Relaxed structures from a DFT study of the reaction O-Hf(NEtMe)2(OH)* + H2O → O-Hf(NEtMe)(OH)2* + HNEtMe (co-reactant's ligand exchange; following O-H* + Hf(NEtMe)4 → O-Hf(NEtMe)3* + HNEtMe and then O-Hf(NEtMe)3* + H2O → O-Hf(NEtMe)2(OH)* + HNEtMe; the grafted Hf is bonded to one O and one OH of the surface) on α-cristobalite SiO2(101) with 4.9 single silanols per nm²

They can include metastable forms and reference structures, such as a clean host or a free molecule. Learned potentials proposed many of the starting structures, and made any amorphous part.

A slab (C3H25HfNO66Si32), relaxed in r2SCAN+rVV10 with the first 40 atoms held:
128
Lattice="12.8567 0 0 -2.0524 12.6918 0 0 0 25" pbc="T T F"
H 7.08 2.814 6
H 3.353 5.987 6
H -0.375 9.16 6
H 8.755 12.333 6
H 1.73 0.184 6.474
H 10.859 3.357 6.474
H 7.132 6.53 6.474
H 3.405 9.703 6.474
O 5.86 1.102 7.332
O 2.133 4.275 7.332
O 11.262 7.448 7.332
O 7.535 10.621 7.332
Si 6.589 2.542 7.355
Si 2.862 5.715 7.355
Si -0.866 8.888 7.355
Si 8.264 12.061 7.355
Si 2.254 0.294 7.843
O 9.266 0.518 7.774
Si 11.383 3.467 7.843
O 5.539 3.691 7.774
Si 7.656 6.64 7.843
O 1.812 6.864 7.774
Si 3.929 9.813 7.843
O 10.942 10.037 7.774
O 0 2.816 7.898
O 9.129 5.989 7.898
O 5.402 9.162 7.898
O 1.675 12.335 7.898
Si 5.232 0.017 8.345
O 2.383 1.84 8.29
Si 1.505 3.19 8.345
O 11.512 5.013 8.29
Si 10.634 6.363 8.345
O 7.785 8.186 8.29
Si 6.907 9.536 8.345
O 4.058 11.358 8.29
O 7.806 2.577 8.414
O 4.078 5.75 8.414
O 0.351 8.923 8.414
O 9.48 12.096 8.414
Si 9.108 1.721 8.85
O 10.408 2.678 8.864
Si 5.378 4.892 8.852
O 6.678 5.851 8.863
Si 1.65 8.062 8.851
O 2.951 9.021 8.864
Si 10.778 11.238 8.852
O -0.774 12.19 8.865
O 5.228 0.668 9.82
O 1.535 3.832 9.823
O 10.668 7.017 9.817
O 6.899 10.175 9.832
O 5.205 4.312 10.35
O 1.471 7.446 10.333
O 10.554 10.666 10.345
O 8.945 1.145 10.353
O 9.2 5.363 11.218
Si 4.575 0.452 11.279
O 0.127 2.154 11.257
Si 0.887 3.586 11.276
Si 9.996 6.772 11.256
O 5.463 8.553 11.313
Si 6.267 9.957 11.296
O 1.759 11.719 11.288
O 3.571 1.66 11.637
O -0.152 4.782 11.604
O 8.981 7.981 11.592
O 5.27 11.172 11.676
Si 9.451 1.385 11.874
Si 5.693 4.531 11.879
Si 1.946 7.677 11.864
Si 11.085 10.847 11.865
O -0.305 10.204 12.019
O 10.911 0.76 12.139
O 7.166 3.919 12.129
O 3.415 7.06 12.138
O 9.568 2.954 12.226
O 5.82 6.105 12.23
O 2.08 9.247 12.184
O -1.635 12.406 12.262
O 5.783 0.517 12.357
Si 12.468 1.107 12.389
O 2.04 3.635 12.405
Si 8.71 4.314 12.358
O 11.152 6.775 12.387
Si 4.953 7.454 12.394
O 7.452 9.976 12.398
Si 1.225 10.611 12.355
Si -0.381 5.914 12.741
Si 8.763 9.095 12.748
Si 5.044 12.366 12.742
O 8.389 0.633 12.838
Si 3.363 2.782 12.8
O 4.649 3.77 12.845
O 0.89 6.912 12.824
O 10.048 10.071 12.843
O 8.94 4.992 13.823
O 1.429 11.17 13.835
O -0.158 1.77 13.858
O 5.155 8.061 13.902
H 0.742 1.716 14.21
O 3.03 2.132 14.233
H 9.847 4.952 14.157
O -0.737 5.21 14.167
H 6.072 8.078 14.21
O 8.396 8.365 14.158
O 4.674 11.779 14.228
H 8.782 7.498 14.323
H -0.297 4.38 14.376
H 5.131 11.01 14.587
H 3.688 1.601 14.747
H -0.475 12.245 15.189
H 4.07 9.109 15.303
Hf 2.449 11.31 15.5
H 5.606 1.051 15.635
O 4.758 0.604 15.677
O 3.729 9.872 15.786
C -0.514 12.574 16.231
H 0.529 0.25 16.421
H 2.23 0.715 16.364
N 1.123 10.841 16.951
H -0.954 10.648 17.084
C -0.188 11.433 17.178
H 0.581 8.989 17.82
H 2.324 9.303 17.751
C 1.352 9.767 17.91
H -0.248 11.795 18.216
H 1.313 10.147 18.94

A slab (C3H25HfNO66Si32), relaxed in r2SCAN+rVV10 with the first 40 atoms held:
128
Lattice="12.8567 0 0 -2.0524 12.6918 0 0 0 25" pbc="T T F"
H 7.08 2.814 6
H 3.353 5.987 6
H -0.375 9.16 6
H 8.755 12.333 6
H 1.73 0.184 6.474
H 10.859 3.357 6.474
H 7.132 6.53 6.474
H 3.405 9.703 6.474
O 5.86 1.102 7.332
O 2.133 4.275 7.332
O 11.262 7.448 7.332
O 7.535 10.621 7.332
Si 6.589 2.542 7.355
Si 2.862 5.715 7.355
Si -0.866 8.888 7.355
Si 8.264 12.061 7.355
Si 2.254 0.294 7.843
O 9.266 0.518 7.774
Si 11.383 3.467 7.843
O 5.539 3.691 7.774
Si 7.656 6.64 7.843
O 1.812 6.864 7.774
Si 3.929 9.813 7.843
O 10.942 10.037 7.774
O 0 2.816 7.898
O 9.129 5.989 7.898
O 5.402 9.162 7.898
O 1.675 12.335 7.898
Si 5.232 0.017 8.345
O 2.383 1.84 8.29
Si 1.505 3.19 8.345
O 11.512 5.013 8.29
Si 10.634 6.363 8.345
O 7.785 8.186 8.29
Si 6.907 9.536 8.345
O 4.058 11.358 8.29
O 7.806 2.577 8.414
O 4.078 5.75 8.414
O 0.351 8.923 8.414
O 9.48 12.096 8.414
Si 9.109 1.72 8.849
Si 1.649 8.062 8.848
Si 10.779 11.238 8.848
O 10.407 2.677 8.864
Si 5.377 4.892 8.854
O 6.68 5.848 8.863
O 2.951 9.02 8.865
O -0.774 12.192 8.864
O 5.253 0.673 9.822
O 1.541 3.834 9.822
O 10.64 7.007 9.826
O 6.922 10.154 9.838
O 8.951 1.132 10.349
O 1.443 7.453 10.328
O 10.568 10.661 10.339
O 5.184 4.32 10.351
O 0.108 2.163 11.239
O 1.778 11.678 11.205
Si 4.585 0.415 11.266
Si 0.887 3.583 11.27
O 9.211 5.367 11.282
Si 10.002 6.78 11.289
O 5.488 8.51 11.319
Si 6.301 9.905 11.302
O -0.135 4.783 11.611
O 3.579 1.608 11.656
O 8.998 7.991 11.652
O 5.29 11.126 11.655
Si 1.955 7.657 11.848
Si 9.46 1.374 11.869
Si 5.689 4.515 11.88
Si -1.748 10.861 11.851
O -0.285 10.204 12.013
O 10.918 0.746 12.145
O 7.157 3.877 12.08
O 3.42 7.021 12.061
O 9.563 2.938 12.224
O 2.104 9.229 12.19
O -1.598 12.425 12.223
O 5.815 6.076 12.274
Si 1.252 10.599 12.304
O 5.774 0.425 12.378
Si 12.476 1.106 12.372
O 2.043 3.596 12.398
Si 8.687 4.29 12.377
O 11.187 6.782 12.388
Si 4.945 7.429 12.41
O 7.466 9.951 12.419
Si 5.073 12.319 12.709
O 8.393 0.606 12.827
Si 3.365 2.751 12.797
O 4.654 3.729 12.842
Si -0.361 5.912 12.753
O 0.915 6.906 12.834
Si 8.81 9.121 12.805
O 10.077 10.121 12.846
O -0.137 1.759 13.846
O 1.497 11.231 13.756
O 8.809 4.892 13.877
O 5.184 7.998 13.903
H 0.778 1.746 14.164
O 3.026 2.109 14.239
H 9.691 5.106 14.201
O -0.69 5.205 14.181
O 4.755 11.664 14.207
H -0.349 4.316 14.323
O 8.669 8.491 14.286
H 4.591 8.609 14.385
H 7.889 7.955 14.457
H 5.303 10.921 14.495
H 3.724 1.622 14.739
H -0.805 10.383 15.231
Hf 2.665 11.384 15.309
O 4.922 0.668 15.556
H 5.706 1.217 15.598
O 3.821 9.743 15.579
H 0.378 12.508 15.879
H -1.875 11.588 15.959
H 3.539 9.075 16.21
C -1.032 10.921 16.154
C 0.182 11.716 16.619
N 1.398 10.915 16.787
H -1.35 10.194 16.903
H -0.037 12.25 17.555
H 0.601 9.203 17.753
C 1.345 9.996 17.897
H 2.316 9.517 18.041
H 1.098 10.516 18.833

A slab (C3H25HfNO66Si32), relaxed in r2SCAN+rVV10 with the first 40 atoms held:
128
Lattice="12.8567 0 0 -2.0524 12.6918 0 0 0 25" pbc="T T F"
H 7.08 2.814 6
H 3.353 5.987 6
H -0.375 9.16 6
H 8.755 12.333 6
H 1.73 0.184 6.474
H 10.859 3.357 6.474
H 7.132 6.53 6.474
H 3.405 9.703 6.474
O 5.86 1.102 7.332
O 2.133 4.275 7.332
O 11.262 7.448 7.332
O 7.535 10.621 7.332
Si 6.589 2.542 7.355
Si 2.862 5.715 7.355
Si -0.866 8.888 7.355
Si 8.264 12.061 7.355
Si 2.254 0.294 7.843
O 9.266 0.518 7.774
Si 11.383 3.467 7.843
O 5.539 3.691 7.774
Si 7.656 6.64 7.843
O 1.812 6.864 7.774
Si 3.929 9.813 7.843
O 10.942 10.037 7.774
O 0 2.816 7.898
O 9.129 5.989 7.898
O 5.402 9.162 7.898
O 1.675 12.335 7.898
Si 5.232 0.017 8.345
O 2.383 1.84 8.29
Si 1.505 3.19 8.345
O 11.512 5.013 8.29
Si 10.634 6.363 8.345
O 7.785 8.186 8.29
Si 6.907 9.536 8.345
O 4.058 11.358 8.29
O 7.806 2.577 8.414
O 4.078 5.75 8.414
O 0.351 8.923 8.414
O 9.48 12.096 8.414
Si 9.109 1.721 8.849
Si 1.648 8.062 8.848
Si 10.779 11.238 8.848
O 10.408 2.677 8.864
Si 5.377 4.893 8.854
O 6.68 5.848 8.863
O 2.951 9.019 8.865
O -0.774 12.192 8.864
O 5.25 0.666 9.826
O 1.544 3.834 9.822
O 10.643 7.009 9.824
O 6.924 10.154 9.837
O 8.948 1.133 10.347
O 1.438 7.452 10.327
O 10.568 10.661 10.339
O 5.187 4.324 10.354
O 0.112 2.164 11.238
O 1.78 11.682 11.237
Si 4.591 0.417 11.275
Si 0.891 3.583 11.271
O 9.212 5.372 11.281
Si 10.004 6.783 11.287
O 5.484 8.517 11.318
Si 6.301 9.909 11.301
O -0.132 4.784 11.612
O 9.001 7.996 11.648
O 5.296 11.135 11.65
O 3.588 1.615 11.66
Si 1.955 7.655 11.845
Si 9.463 1.377 11.864
Si 5.692 4.525 11.881
Si -1.746 10.861 11.851
O 3.419 7.014 12.048
O -0.285 10.2 12.009
O 10.921 0.745 12.132
O 7.16 3.884 12.085
O 9.568 2.942 12.216
O 2.105 9.225 12.189
O -1.595 12.427 12.219
O 5.818 6.085 12.275
Si 1.249 10.591 12.321
O 5.781 0.432 12.385
Si 12.477 1.106 12.368
O 2.046 3.597 12.401
Si 8.692 4.294 12.376
O 11.189 6.785 12.386
Si 4.939 7.434 12.408
O 7.466 9.95 12.419
Si 5.082 12.323 12.71
O 8.398 0.615 12.827
Si 3.372 2.759 12.8
O 4.657 3.741 12.845
Si -0.36 5.913 12.753
O 0.917 6.905 12.836
Si 8.812 9.123 12.803
O 10.076 10.126 12.846
O -0.146 1.759 13.842
O 1.48 11.19 13.788
O 8.821 4.892 13.876
O 5.158 8.008 13.901
H 0.759 1.715 14.183
O 3.04 2.119 14.246
H 9.707 5.099 14.198
O -0.693 5.208 14.181
O 4.77 11.668 14.205
H -0.345 4.323 14.33
O 8.675 8.488 14.282
H 7.91 7.928 14.447
H 4.541 8.596 14.384
H 5.285 10.897 14.478
H 3.739 1.642 14.745
Hf 2.652 11.421 15.326
O 3.755 9.729 15.549
O 4.993 0.675 15.577
H 5.776 1.226 15.613
H 0.9 9.311 16.002
H 3.57 9.133 16.279
H 1.858 0.759 16.726
H -0.483 10.162 16.669
C 0.584 9.963 16.825
N 1.379 11.183 16.855
H -1.138 12.17 17.498
C 1.755 0.161 17.634
H 0.692 9.392 17.757
C 1.001 12.104 17.917
H 3.86 0.138 18.046
H 1.509 0.831 18.46
H 0.914 11.552 18.864

A slab (C3H25HfNO66Si32), relaxed in r2SCAN+rVV10 with the first 40 atoms held:
128
Lattice="12.8567 0 0 -2.0524 12.6918 0 0 0 25" pbc="T T F"
H 7.08 2.814 6
H 3.353 5.987 6
H -0.375 9.16 6
H 8.755 12.333 6
H 1.73 0.184 6.474
H 10.859 3.357 6.474
H 7.132 6.53 6.474
H 3.405 9.703 6.474
O 5.86 1.102 7.332
O 2.133 4.275 7.332
O 11.262 7.448 7.332
O 7.535 10.621 7.332
Si 6.589 2.542 7.355
Si 2.862 5.715 7.355
Si -0.866 8.888 7.355
Si 8.264 12.061 7.355
Si 2.254 0.294 7.843
O 9.266 0.518 7.774
Si 11.383 3.467 7.843
O 5.539 3.691 7.774
Si 7.656 6.64 7.843
O 1.812 6.864 7.774
Si 3.929 9.813 7.843
O 10.942 10.037 7.774
O 0 2.816 7.898
O 9.129 5.989 7.898
O 5.402 9.162 7.898
O 1.675 12.335 7.898
Si 5.232 0.017 8.345
O 2.383 1.84 8.29
Si 1.505 3.19 8.345
O 11.512 5.013 8.29
Si 10.634 6.363 8.345
O 7.785 8.186 8.29
Si 6.907 9.536 8.345
O 4.058 11.358 8.29
O 7.806 2.577 8.414
O 4.078 5.75 8.414
O 0.351 8.923 8.414
O 9.48 12.096 8.414
Si 9.105 1.718 8.856
O 10.407 2.674 8.865
Si 5.379 4.894 8.851
O 6.68 5.851 8.862
Si 1.651 8.063 8.851
O 2.951 9.021 8.863
Si 10.779 11.237 8.853
O -0.776 12.193 8.864
O 5.224 0.665 9.822
O 1.524 3.817 9.831
O 10.66 7.009 9.822
O 6.929 10.196 9.816
O 1.471 7.458 10.338
O 10.573 10.657 10.347
O 8.919 1.151 10.362
O 5.203 4.33 10.353
O 9.217 5.339 11.238
O 5.451 8.545 11.209
Si 4.548 0.46 11.272
O 0.059 2.175 11.27
Si 0.856 3.586 11.278
Si 9.99 6.762 11.262
Si 6.253 9.951 11.253
O 1.696 11.745 11.273
O 3.575 1.695 11.623
O -0.156 4.808 11.596
O 8.96 7.962 11.592
O 5.236 11.156 11.604
Si 9.393 1.358 11.899
Si 5.675 4.569 11.883
Si 1.939 7.708 11.869
Si 11.063 10.856 11.879
O 3.411 7.105 12.15
O -0.328 10.23 12.1
O 10.86 0.746 12.156
O 7.14 3.951 12.151
O 5.809 6.141 12.236
O 2.057 9.28 12.184
O 9.503 2.922 12.282
O -1.677 12.422 12.255
O 5.742 0.476 12.368
Si 12.413 1.112 12.395
O 1.998 3.616 12.42
Si 8.69 4.312 12.384
O 11.147 6.791 12.393
Si 4.956 7.504 12.355
O 7.411 9.955 12.382
Si 1.212 10.649 12.377
Si -0.381 5.934 12.74
Si 8.731 9.088 12.736
Si 4.994 12.299 12.72
O 8.334 0.572 12.848
Si 3.354 2.806 12.794
O 4.61 3.828 12.838
O 0.886 6.937 12.83
O 10.005 10.077 12.832
O 8.928 5.008 13.841
O 5.201 8.211 13.809
O 1.489 11.229 13.837
O -0.213 1.766 13.868
H 6.117 8.19 14.124
O 4.615 11.55 14.144
H 0.671 1.664 14.246
O 3.079 2.142 14.235
H 9.838 4.971 14.168
O -0.727 5.221 14.165
O 8.366 8.36 14.15
H 4.853 10.615 14.234
H 8.718 7.474 14.292
H -0.297 4.38 14.356
H 3.838 1.75 14.731
H 1.826 8.9 15.443
O 5.12 0.877 15.502
Hf 2.492 11.659 15.473
H 3.339 8.009 15.6
C 2.709 8.769 16.079
H 5.423 1.412 16.237
N 3.421 10.027 16.244
H 5.379 9.321 16.568
H 5.447 11.85 16.587
O 1.027 11.842 16.73
H 2.362 8.371 17.044
C 4.596 9.91 17.077
H 0.631 11.277 17.39
C 5.147 11.273 17.465
H 4.347 9.347 17.991
H 4.394 11.845 18.019
H 6.022 11.174 18.107
